Relaxed crystal structures

Bi8Ga15IrO36 (P2), relaxed in r2SCANh:
{"group": "P112", "cell": {"a": 7.956, "b": 8.267, "c": 11.854, "gamma": 90.33}, "sites": [["Ir", "1a", 0, 0, 0.1224], ["Ga", "1a", 0, 0, 0.3715], ["Ga", "1a", 0, 0, 0.6253], ["Ga", "1a", 0, 0, 0.8631], ["Ga", "1d", 0.5, 0.5, 0.13], ["Ga", "1d", 0.5, 0.5, 0.3715], ["Ga", "1d", 0.5, 0.5, 0.6297], ["Ga", "1d", 0.5, 0.5, 0.8706], ["Bi", "2e", 0.1762, 0.3285, 0.0035], ["Bi", "2e", 0.6732, 0.1716, -0.0091], ["Bi", "2e", 0.1762, 0.3305, 0.503], ["Bi", "2e", 0.6757, 0.1704, 0.4947], ["Ga", "2e", 0.1503, 0.6623, 0.2469], ["Ga", "2e", 0.6473, 0.8376, 0.2531], ["Ga", "2e", 0.1496, 0.6622, 0.7444], ["Ga", "2e", 0.6482, 0.8368, 0.7514], ["O", "1c", 0, 0.5, 0.2284], ["O", "1c", 0, 0.5, 0.7254], ["O", "1b", 0.5, 0, 0.2709], ["O", "1b", 0.5, 0, 0.7686], ["O", "2e", 0.1487, 0.0681, -0.0117], ["O", "2e", 0.6461, 0.4319, 0.0009], ["O", "2e", 0.1472, 0.0689, 0.498], ["O", "2e", 0.6463, 0.4313, 0.501], ["O", "2e", 0.1345, 0.0901, 0.2543], ["O", "2e", 0.632, 0.4092, 0.2502], ["O", "2e", 0.1333, 0.0924, 0.7451], ["O", "2e", 0.632, 0.4076, 0.75], ["O", "2e", 0.1412, 0.7938, 0.1191], ["O", "2e", 0.1281, 0.7874, 0.3766], ["O", "2e", 0.1336, 0.7959, 0.6188], ["O", "2e", 0.1279, 0.7875, 0.874], ["O", "2e", 0.6283, 0.7127, 0.1224], ["O", "2e", 0.6325, 0.7038, 0.3791], ["O", "2e", 0.6281, 0.7096, 0.6223], ["O", "2e", 0.6336, 0.7034, 0.878]]}

TlBi8Ga14IrO36 (P2), relaxed in r2SCANh:
{"group": "P112", "cell": {"a": 7.981, "b": 8.338, "c": 11.971, "gamma": 90.1}, "sites": [["Ir", "1a", 0, 0, 0.1217], ["Ga", "1a", 0, 0, 0.3674], ["Ga", "1a", 0, 0, 0.6254], ["Ga", "1a", 0, 0, 0.8645], ["Ga", "1d", 0.5, 0.5, 0.1301], ["Ga", "1d", 0.5, 0.5, 0.3667], ["Tl", "1d", 0.5, 0.5, 0.6324], ["Ga", "1d", 0.5, 0.5, 0.8787], ["Bi", "2e", 0.1768, 0.3244, 0.0055], ["Bi", "2e", 0.6775, 0.1759, -0.0114], ["Bi", "2e", 0.1761, 0.3212, 0.4983], ["Bi", "2e", 0.6817, 0.1712, 0.4897], ["Ga", "2e", 0.1497, 0.6612, 0.2448], ["Ga", "2e", 0.6462, 0.8391, 0.2513], ["Ga", "2e", 0.141, 0.6659, 0.7469], ["Ga", "2e", 0.6498, 0.8426, 0.7557], ["O", "1c", 0, 0.5, 0.2285], ["O", "1c", 0, 0.5, 0.723], ["O", "1b", 0.5, 0, 0.2745], ["O", "1b", 0.5, 0, 0.7854], ["O", "2e", 0.1504, 0.0656, -0.0109], ["O", "2e", 0.6472, 0.4346, 0.0047], ["O", "2e", 0.145, 0.0638, 0.4951], ["O", "2e", 0.6583, 0.4315, 0.4859], ["O", "2e", 0.1367, 0.0874, 0.2521], ["O", "2e", 0.6331, 0.4107, 0.2476], ["O", "2e", 0.1334, 0.0864, 0.7459], ["O", "2e", 0.6389, 0.393, 0.7688], ["O", "2e", 0.1407, 0.7941, 0.119], ["O", "2e", 0.1231, 0.7879, 0.3727], ["O", "2e", 0.1327, 0.7948, 0.6188], ["O", "2e", 0.1166, 0.7867, 0.8769], ["O", "2e", 0.6254, 0.7158, 0.122], ["O", "2e", 0.6311, 0.7067, 0.3765], ["O", "2e", 0.6342, 0.735, 0.6192], ["O", "2e", 0.6401, 0.7006, 0.8769]]}

PbBi7PdGa15O36 (P1), relaxed in r2SCANh:
{"group": "P1", "cell": {"a": 7.917, "b": 8.289, "c": 11.806, "alpha": 89.99, "beta": 90, "gamma": 89.79}, "sites": [["Pd", "1a", 0.0014, 0.0001, 0.1254], ["Ga", "1a", -0.0027, 0.0025, 0.3747], ["Ga", "1a", -0.0024, 0.0024, 0.6275], ["Ga", "1a", 0.0016, 0.0003, 0.867], ["Ga", "1a", 0.5012, 0.5007, 0.1288], ["Ga", "1a", 0.4981, 0.4975, 0.3702], ["Ga", "1a", 0.4985, 0.4977, 0.6288], ["Ga", "1a", 0.5013, 0.5008, 0.8697], ["Bi", "1a", 0.173, 0.3413, -0.0013], ["Bi", "1a", 0.8303, 0.6589, -0.0013], ["Bi", "1a", 0.6659, 0.1666, 0.9954], ["Bi", "1a", 0.3364, 0.8346, 0.995], ["Pb", "1a", 0.1672, 0.3352, 0.5013], ["Bi", "1a", 0.8196, 0.6757, 0.5007], ["Bi", "1a", 0.6674, 0.1771, 0.4999], ["Bi", "1a", 0.3178, 0.8273, 0.4998], ["Ga", "1a", 0.1476, 0.6612, 0.2482], ["Ga", "1a", 0.8535, 0.3377, 0.2485], ["Ga", "1a", 0.6454, 0.836, 0.245], ["Ga", "1a", 0.3567, 0.1658, 0.2471], ["Ga", "1a", 0.1474, 0.6618, 0.7524], ["Ga", "1a", 0.8537, 0.3369, 0.7522], ["Ga", "1a", 0.6478, 0.8373, 0.753], ["Ga", "1a", 0.3543, 0.1644, 0.7509], ["O", "1a", 0.0017, 0.4987, 0.2193], ["O", "1a", 0.0022, 0.4981, 0.7796], ["O", "1a", 0.498, -0.002, 0.2199], ["O", "1a", 0.4977, -0.0023, 0.7828], ["O", "1a", 0.147, 0.0737, 0.9982], ["O", "1a", 0.8561, 0.9263, 0.9983], ["O", "1a", 0.6488, 0.4274, -0.0003], ["O", "1a", 0.3536, 0.5733, -0.0004], ["O", "1a", 0.1429, 0.0589, 0.5], ["O", "1a", 0.8461, 0.9337, 0.4996], ["O", "1a", 0.6504, 0.4353, 0.499], ["O", "1a", 0.3589, 0.5705, 0.4992], ["O", "1a", 0.134, 0.0912, 0.2523], ["O", "1a", 0.8673, 0.909, 0.2512], ["O", "1a", 0.6362, 0.4118, 0.2479], ["O", "1a", 0.3676, 0.5937, 0.2488], ["O", "1a", 0.1336, 0.0943, 0.7481], ["O", "1a", 0.8676, 0.9063, 0.7492], ["O", "1a", 0.6377, 0.415, 0.7509], ["O", "1a", 0.3667, 0.5911, 0.75], ["O", "1a", 0.1358, 0.7975, 0.1205], ["O", "1a", 0.8663, 0.2024, 0.1202], ["O", "1a", 0.1235, 0.7862, 0.377], ["O", "1a", 0.8651, 0.2076, 0.3753], ["O", "1a", 0.1252, 0.7866, 0.6226], ["O", "1a", 0.8628, 0.2066, 0.6245], ["O", "1a", 0.1366, 0.7987, 0.8776], ["O", "1a", 0.8651, 0.201, 0.878], ["O", "1a", 0.6354, 0.703, 0.1189], ["O", "1a", 0.3669, 0.2983, 0.1198], ["O", "1a", 0.63, 0.7109, 0.3746], ["O", "1a", 0.3827, 0.2868, 0.3755], ["O", "1a", 0.6255, 0.7126, 0.6233], ["O", "1a", 0.3879, 0.285, 0.6226], ["O", "1a", 0.633, 0.705, 0.8806], ["O", "1a", 0.3694, 0.2964, 0.8796]]}

TlBi7Ga15IrO36 (P1), relaxed in r2SCANh:
{"group": "P1", "cell": {"a": 7.904, "b": 8.293, "c": 11.849, "alpha": 89.99, "beta": 90.13, "gamma": 90}, "sites": [["Ir", "1a", 0.0051, -0.0007, 0.126], ["Ga", "1a", -0.0057, 0.0044, 0.3762], ["Ga", "1a", -0.004, 0.0044, 0.6279], ["Ga", "1a", 0.0034, 0.0002, 0.8664], ["Ga", "1a", 0.5, 0.5019, 0.1285], ["Ga", "1a", 0.496, 0.4966, 0.3697], ["Ga", "1a", 0.4984, 0.4957, 0.6296], ["Ga", "1a", 0.5023, 0.501, 0.8696], ["Bi", "1a", 0.1743, 0.3384, -0.0039], ["Bi", "1a", 0.8301, 0.6586, -0.0003], ["Bi", "1a", 0.6677, 0.1691, 0.9956], ["Bi", "1a", 0.3408, 0.8359, 0.9919], ["Tl", "1a", 0.1743, 0.3281, 0.5018], ["Bi", "1a", 0.8175, 0.677, 0.5003], ["Bi", "1a", 0.6667, 0.1805, 0.4994], ["Bi", "1a", 0.3148, 0.8241, 0.5005], ["Ga", "1a", 0.1466, 0.661, 0.2481], ["Ga", "1a", 0.8524, 0.3401, 0.2479], ["Ga", "1a", 0.645, 0.8362, 0.2461], ["Ga", "1a", 0.3587, 0.1654, 0.246], ["Ga", "1a", 0.1478, 0.6612, 0.7524], ["Ga", "1a", 0.8557, 0.3377, 0.7525], ["Ga", "1a", 0.6474, 0.836, 0.7533], ["Ga", "1a", 0.3563, 0.1619, 0.7518], ["O", "1a", -0.0016, 0.5018, 0.2148], ["O", "1a", 0.0041, 0.4978, 0.7839], ["O", "1a", 0.4946, -0.0052, 0.2173], ["O", "1a", 0.4942, -0.0078, 0.7867], ["O", "1a", 0.1518, 0.0728, 0.9943], ["O", "1a", 0.8606, 0.9271, 0.9981], ["O", "1a", 0.6505, 0.4288, 0], ["O", "1a", 0.3551, 0.5733, -0.0012], ["O", "1a", 0.1421, 0.0577, 0.5007], ["O", "1a", 0.8443, 0.9354, 0.5009], ["O", "1a", 0.648, 0.4381, 0.4991], ["O", "1a", 0.3515, 0.5652, 0.4998], ["O", "1a", 0.1347, 0.0886, 0.2527], ["O", "1a", 0.8652, 0.9111, 0.2551], ["O", "1a", 0.6358, 0.4145, 0.2477], ["O", "1a", 0.3656, 0.5914, 0.2489], ["O", "1a", 0.1341, 0.0951, 0.7473], ["O", "1a", 0.8662, 0.9087, 0.7488], ["O", "1a", 0.6407, 0.418, 0.7514], ["O", "1a", 0.3668, 0.5892, 0.7493], ["O", "1a", 0.1394, 0.801, 0.1215], ["O", "1a", 0.8658, 0.2025, 0.1215], ["O", "1a", 0.1229, 0.7862, 0.3766], ["O", "1a", 0.8694, 0.214, 0.3764], ["O", "1a", 0.1225, 0.7861, 0.6231], ["O", "1a", 0.865, 0.2111, 0.6236], ["O", "1a", 0.1381, 0.7983, 0.8767], ["O", "1a", 0.8661, 0.2015, 0.8779], ["O", "1a", 0.636, 0.7037, 0.1196], ["O", "1a", 0.3674, 0.2979, 0.1191], ["O", "1a", 0.6244, 0.7117, 0.376], ["O", "1a", 0.3905, 0.2827, 0.3747], ["O", "1a", 0.6236, 0.7126, 0.6231], ["O", "1a", 0.3986, 0.2789, 0.6238], ["O", "1a", 0.6336, 0.7048, 0.8808], ["O", "1a", 0.3735, 0.2958, 0.879]]}

TlBi7Ga16O36 (Pm), relaxed in r2SCANh:
{"group": "Pm", "cell": {"a": 7.914, "b": 11.827, "c": 8.289, "beta": 90.31}, "sites": [["Tl", "1a", 0, 0, 0], ["Bi", "1a", 0.1122, 0, 0.5056], ["Bi", "1a", 0.4849, 0, 0.875], ["Bi", "1a", 0.6149, 0, 0.3711], ["Bi", "1b", 0.1331, 0.5, 0.5287], ["Bi", "1b", 0.4733, 0.5, 0.857], ["Bi", "1b", 0.6351, 0.5, 0.3565], ["Bi", "1b", 0.9747, 0.5, 0.0275], ["Ga", "2c", 0.1561, 0.2568, 0.8511], ["Ga", "2c", 0.2999, 0.1332, 0.1852], ["Ga", "2c", 0.305, 0.3728, 0.1919], ["Ga", "2c", 0.4473, 0.2542, 0.5268], ["Ga", "2c", 0.6586, 0.2549, 0.0309], ["Ga", "2c", 0.7998, 0.1308, 0.6949], ["Ga", "2c", 0.802, 0.372, 0.6923], ["Ga", "2c", 0.9517, 0.2551, 0.3553], ["O", "1a", 0.1291, 0, 0.2397], ["O", "1a", 0.4421, 0, 0.1336], ["O", "1a", 0.6506, 0, 0.6311], ["O", "1a", 0.9465, 0, 0.7506], ["O", "1b", 0.1567, 0.5, 0.2647], ["O", "1b", 0.452, 0.5, 0.1194], ["O", "1b", 0.6557, 0.5, 0.6198], ["O", "1b", 0.9506, 0.5, 0.7646], ["O", "2c", 0.1694, 0.2499, 0.2818], ["O", "2c", 0.1714, 0.3797, 0.9892], ["O", "2c", 0.1961, 0.1275, 0.9701], ["O", "2c", 0.2954, 0.2813, 0.6832], ["O", "2c", 0.4203, 0.1217, 0.4045], ["O", "2c", 0.4386, 0.3792, 0.3932], ["O", "2c", 0.4416, 0.2512, 0.1048], ["O", "2c", 0.6644, 0.2483, 0.6052], ["O", "2c", 0.6691, 0.3784, 0.8938], ["O", "2c", 0.6861, 0.1191, 0.916], ["O", "2c", 0.8054, 0.2799, 0.1928], ["O", "2c", 0.9219, 0.1239, 0.4785], ["O", "2c", 0.9349, 0.2495, 0.7841], ["O", "2c", 0.9358, 0.3786, 0.4912]]}

Bi8Ga14TiRuO36 (P2), relaxed in r2SCANh:
{"group": "P112", "cell": {"a": 8.01, "b": 8.326, "c": 11.733, "gamma": 89.79}, "sites": [["Ru", "1a", 0, 0, 0.1381], ["Ti", "1a", 0, 0, 0.3548], ["Ga", "1a", 0, 0, 0.628], ["Ga", "1a", 0, 0, 0.8708], ["Ga", "1d", 0.5, 0.5, 0.1254], ["Ga", "1d", 0.5, 0.5, 0.3712], ["Ga", "1d", 0.5, 0.5, 0.6276], ["Ga", "1d", 0.5, 0.5, 0.869], ["Bi", "2e", 0.1767, 0.326, -0.0044], ["Bi", "2e", 0.6808, 0.1726, 0.0046], ["Bi", "2e", 0.1785, 0.3257, 0.496], ["Bi", "2e", 0.6762, 0.1707, 0.5054], ["Ga", "2e", 0.1508, 0.6554, 0.2543], ["Ga", "2e", 0.634, 0.8297, 0.2474], ["Ga", "2e", 0.1491, 0.6611, 0.7521], ["Ga", "2e", 0.6496, 0.8391, 0.7467], ["O", "1c", 0, 0.5, 0.2818], ["O", "1c", 0, 0.5, 0.7636], ["O", "1b", 0.5, 0, 0.2283], ["O", "1b", 0.5, 0, 0.7281], ["O", "2e", 0.1472, 0.0695, -0.0014], ["O", "2e", 0.6464, 0.4314, -0.0031], ["O", "2e", 0.1452, 0.0679, 0.4994], ["O", "2e", 0.648, 0.4307, 0.4989], ["O", "2e", 0.1479, 0.1077, 0.2592], ["O", "2e", 0.6319, 0.411, 0.2489], ["O", "2e", 0.1337, 0.0896, 0.7491], ["O", "2e", 0.6332, 0.4086, 0.7483], ["O", "2e", 0.1274, 0.7796, 0.1246], ["O", "2e", 0.1373, 0.8002, 0.3752], ["O", "2e", 0.1269, 0.7891, 0.6222], ["O", "2e", 0.1305, 0.7941, 0.8788], ["O", "2e", 0.6283, 0.7032, 0.1186], ["O", "2e", 0.6196, 0.7092, 0.3795], ["O", "2e", 0.631, 0.7051, 0.6203], ["O", "2e", 0.6286, 0.71, 0.8753]]}

Bi8Ga14ZrRuO36 (P2), relaxed in r2SCANh:
{"group": "P112", "cell": {"a": 8.059, "b": 8.352, "c": 11.798, "gamma": 89.89}, "sites": [["Ru", "1a", 0, 0, 0.1296], ["Zr", "1a", 0, 0, 0.3538], ["Ga", "1a", 0, 0, 0.6276], ["Ga", "1a", 0, 0, 0.8675], ["Ga", "1d", 0.5, 0.5, 0.1266], ["Ga", "1d", 0.5, 0.5, 0.3728], ["Ga", "1d", 0.5, 0.5, 0.631], ["Ga", "1d", 0.5, 0.5, 0.8702], ["Bi", "2e", 0.184, 0.3191, 0.0025], ["Bi", "2e", 0.6829, 0.1778, -0.0033], ["Bi", "2e", 0.1811, 0.3311, 0.5025], ["Bi", "2e", 0.6714, 0.1719, 0.5045], ["Ga", "2e", 0.1534, 0.6536, 0.2498], ["Ga", "2e", 0.6298, 0.8285, 0.2518], ["Ga", "2e", 0.1483, 0.6597, 0.747], ["Ga", "2e", 0.6503, 0.8402, 0.7491], ["O", "1c", 0, 0.5, 0.2676], ["O", "1c", 0, 0.5, 0.7283], ["O", "1b", 0.5, 0, 0.2727], ["O", "1b", 0.5, 0, 0.7364], ["O", "2e", 0.1499, 0.0656, -0.0079], ["O", "2e", 0.6469, 0.4355, -0.002], ["O", "2e", 0.1491, 0.0715, 0.5026], ["O", "2e", 0.6457, 0.4307, 0.5028], ["O", "2e", 0.1519, 0.1157, 0.2477], ["O", "2e", 0.6321, 0.4158, 0.2492], ["O", "2e", 0.1341, 0.0885, 0.7481], ["O", "2e", 0.6342, 0.4094, 0.7505], ["O", "2e", 0.1351, 0.7829, 0.1224], ["O", "2e", 0.1446, 0.7903, 0.3751], ["O", "2e", 0.131, 0.7938, 0.6209], ["O", "2e", 0.1235, 0.786, 0.8762], ["O", "2e", 0.6136, 0.7123, 0.1183], ["O", "2e", 0.6225, 0.7034, 0.382], ["O", "2e", 0.6287, 0.7056, 0.6235], ["O", "2e", 0.6295, 0.7089, 0.876]]}

Bi8Ga14TiRuO36 (P2), relaxed in r2SCANh:
{"group": "P112", "cell": {"a": 7.958, "b": 8.28, "c": 11.874, "gamma": 90.78}, "sites": [["Ru", "1a", 0, 0, 0.1198], ["Ga", "1a", 0, 0, 0.3689], ["Ga", "1a", 0, 0, 0.6231], ["Ga", "1a", 0, 0, 0.8595], ["Ti", "1d", 0.5, 0.5, 0.1315], ["Ga", "1d", 0.5, 0.5, 0.376], ["Ga", "1d", 0.5, 0.5, 0.6309], ["Ga", "1d", 0.5, 0.5, 0.8711], ["Bi", "2e", 0.1724, 0.3137, 0.0063], ["Bi", "2e", 0.6777, 0.1718, -0.0121], ["Bi", "2e", 0.1753, 0.3305, 0.5036], ["Bi", "2e", 0.675, 0.1682, 0.4956], ["Ga", "2e", 0.1472, 0.6659, 0.2462], ["Ga", "2e", 0.6483, 0.8409, 0.2569], ["Ga", "2e", 0.1489, 0.6605, 0.7423], ["Ga", "2e", 0.6471, 0.8361, 0.7521], ["O", "1c", 0, 0.5, 0.2331], ["O", "1c", 0, 0.5, 0.7123], ["O", "1b", 0.5, 0, 0.2798], ["O", "1b", 0.5, 0, 0.7661], ["O", "2e", 0.1554, 0.0608, -0.02], ["O", "2e", 0.6455, 0.4351, 0.0042], ["O", "2e", 0.1477, 0.0692, 0.4969], ["O", "2e", 0.6466, 0.4303, 0.5021], ["O", "2e", 0.134, 0.0943, 0.2549], ["O", "2e", 0.635, 0.4151, 0.2487], ["O", "2e", 0.1349, 0.0904, 0.7424], ["O", "2e", 0.6322, 0.4067, 0.751], ["O", "2e", 0.1482, 0.7926, 0.1187], ["O", "2e", 0.1317, 0.7887, 0.3762], ["O", "2e", 0.1329, 0.7962, 0.618], ["O", "2e", 0.1196, 0.7798, 0.8736], ["O", "2e", 0.622, 0.7152, 0.1253], ["O", "2e", 0.6292, 0.7016, 0.3799], ["O", "2e", 0.6293, 0.7078, 0.6231], ["O", "2e", 0.6345, 0.7019, 0.8783]]}

Bi8Ga14TiRuO36 (P1), relaxed in r2SCANh:
{"group": "P1", "cell": {"a": 7.928, "b": 8.304, "c": 11.888, "alpha": 90.26, "beta": 90.03, "gamma": 90.2}, "sites": [["Ru", "1a", 0.0098, 0.0008, 0.1243], ["Ga", "1a", -0.0013, -0.0033, 0.3748], ["Ga", "1a", -0.0004, -0.0019, 0.6269], ["Ga", "1a", 0.0011, -0.0005, 0.8638], ["Ga", "1a", 0.4996, 0.5031, 0.1262], ["Ga", "1a", 0.4982, 0.5018, 0.37], ["Ga", "1a", 0.5015, 0.5, 0.6271], ["Ga", "1a", 0.5024, 0.5014, 0.8683], ["Bi", "1a", 0.1731, 0.3249, -0.0105], ["Bi", "1a", 0.8246, 0.6804, -0.0021], ["Bi", "1a", 0.6879, 0.1775, 1.002], ["Bi", "1a", 0.3136, 0.8237, 1.0033], ["Bi", "1a", 0.1691, 0.3315, 0.5047], ["Bi", "1a", 0.8273, 0.6661, 0.4972], ["Bi", "1a", 0.6741, 0.1678, 0.5006], ["Bi", "1a", 0.3279, 0.8303, 0.5032], ["Ga", "1a", 0.1447, 0.6593, 0.2554], ["Ga", "1a", 0.8486, 0.3384, 0.2543], ["Ga", "1a", 0.6555, 0.8349, 0.2513], ["Ti", "1a", 0.3548, 0.1669, 0.2492], ["Ga", "1a", 0.1514, 0.6613, 0.7466], ["Ga", "1a", 0.8519, 0.3378, 0.7461], ["Ga", "1a", 0.6475, 0.8354, 0.7458], ["Ga", "1a", 0.3535, 0.1621, 0.7456], ["O", "1a", -0.0079, 0.5024, 0.2852], ["O", "1a", 0.0095, 0.4927, 0.7299], ["O", "1a", 0.5049, 0.0038, 0.2509], ["O", "1a", 0.5004, -0.0012, 0.7277], ["O", "1a", 0.1539, 0.0706, 0.9815], ["O", "1a", 0.8524, 0.936, 0.9886], ["O", "1a", 0.6469, 0.4352, -0.0009], ["O", "1a", 0.3556, 0.5662, -0.0026], ["O", "1a", 0.1461, 0.0705, 0.5014], ["O", "1a", 0.8517, 0.928, 0.5009], ["O", "1a", 0.6463, 0.4289, 0.4963], ["O", "1a", 0.353, 0.5694, 0.4987], ["O", "1a", 0.148, 0.088, 0.2617], ["O", "1a", 0.871, 0.9059, 0.2568], ["O", "1a", 0.6242, 0.3994, 0.2475], ["O", "1a", 0.3647, 0.5872, 0.2483], ["O", "1a", 0.1333, 0.0924, 0.7449], ["O", "1a", 0.8668, 0.9078, 0.7462], ["O", "1a", 0.6353, 0.4111, 0.7476], ["O", "1a", 0.3705, 0.5932, 0.7478], ["O", "1a", 0.1215, 0.7679, 0.1201], ["O", "1a", 0.8829, 0.2273, 0.12], ["O", "1a", 0.1376, 0.7964, 0.3795], ["O", "1a", 0.8667, 0.2017, 0.3776], ["O", "1a", 0.1318, 0.7929, 0.6209], ["O", "1a", 0.8678, 0.2052, 0.6198], ["O", "1a", 0.1273, 0.7862, 0.8758], ["O", "1a", 0.8726, 0.2134, 0.8751], ["O", "1a", 0.6315, 0.71, 0.1226], ["O", "1a", 0.3614, 0.2904, 0.1188], ["O", "1a", 0.6296, 0.7048, 0.3768], ["O", "1a", 0.3644, 0.2933, 0.3784], ["O", "1a", 0.6333, 0.7026, 0.6192], ["O", "1a", 0.3702, 0.2954, 0.6199], ["O", "1a", 0.6286, 0.711, 0.8755], ["O", "1a", 0.3748, 0.2926, 0.8727]]}

Bi8Ga14HfRuO36 (P2), relaxed in r2SCANh:
{"group": "P112", "cell": {"a": 8.049, "b": 8.348, "c": 11.804, "gamma": 89.9}, "sites": [["Ru", "1a", 0, 0, 0.1293], ["Hf", "1a", 0, 0, 0.3561], ["Ga", "1a", 0, 0, 0.6279], ["Ga", "1a", 0, 0, 0.8674], ["Ga", "1d", 0.5, 0.5, 0.1267], ["Ga", "1d", 0.5, 0.5, 0.3725], ["Ga", "1d", 0.5, 0.5, 0.6308], ["Ga", "1d", 0.5, 0.5, 0.8701], ["Bi", "2e", 0.1836, 0.319, 0.0018], ["Bi", "2e", 0.6836, 0.178, -0.0023], ["Bi", "2e", 0.1806, 0.3319, 0.502], ["Bi", "2e", 0.6706, 0.1715, 0.5048], ["Ga", "2e", 0.1525, 0.654, 0.2507], ["Ga", "2e", 0.6312, 0.8288, 0.2519], ["Ga", "2e", 0.1483, 0.6599, 0.7469], ["Ga", "2e", 0.65, 0.8399, 0.7486], ["O", "1c", 0, 0.5, 0.2731], ["O", "1c", 0, 0.5, 0.728], ["O", "1b", 0.5, 0, 0.2705], ["O", "1b", 0.5, 0, 0.7334], ["O", "2e", 0.1502, 0.0655, -0.0084], ["O", "2e", 0.6467, 0.4357, -0.002], ["O", "2e", 0.1481, 0.0716, 0.5022], ["O", "2e", 0.646, 0.4304, 0.5024], ["O", "2e", 0.1506, 0.1148, 0.2502], ["O", "2e", 0.6325, 0.4155, 0.2492], ["O", "2e", 0.134, 0.0889, 0.748], ["O", "2e", 0.6341, 0.4095, 0.7503], ["O", "2e", 0.133, 0.7808, 0.1222], ["O", "2e", 0.1446, 0.7925, 0.3751], ["O", "2e", 0.1315, 0.7941, 0.621], ["O", "2e", 0.1238, 0.786, 0.8762], ["O", "2e", 0.6151, 0.7121, 0.1187], ["O", "2e", 0.6224, 0.7036, 0.3821], ["O", "2e", 0.629, 0.7054, 0.623], ["O", "2e", 0.6289, 0.7093, 0.8758]]}
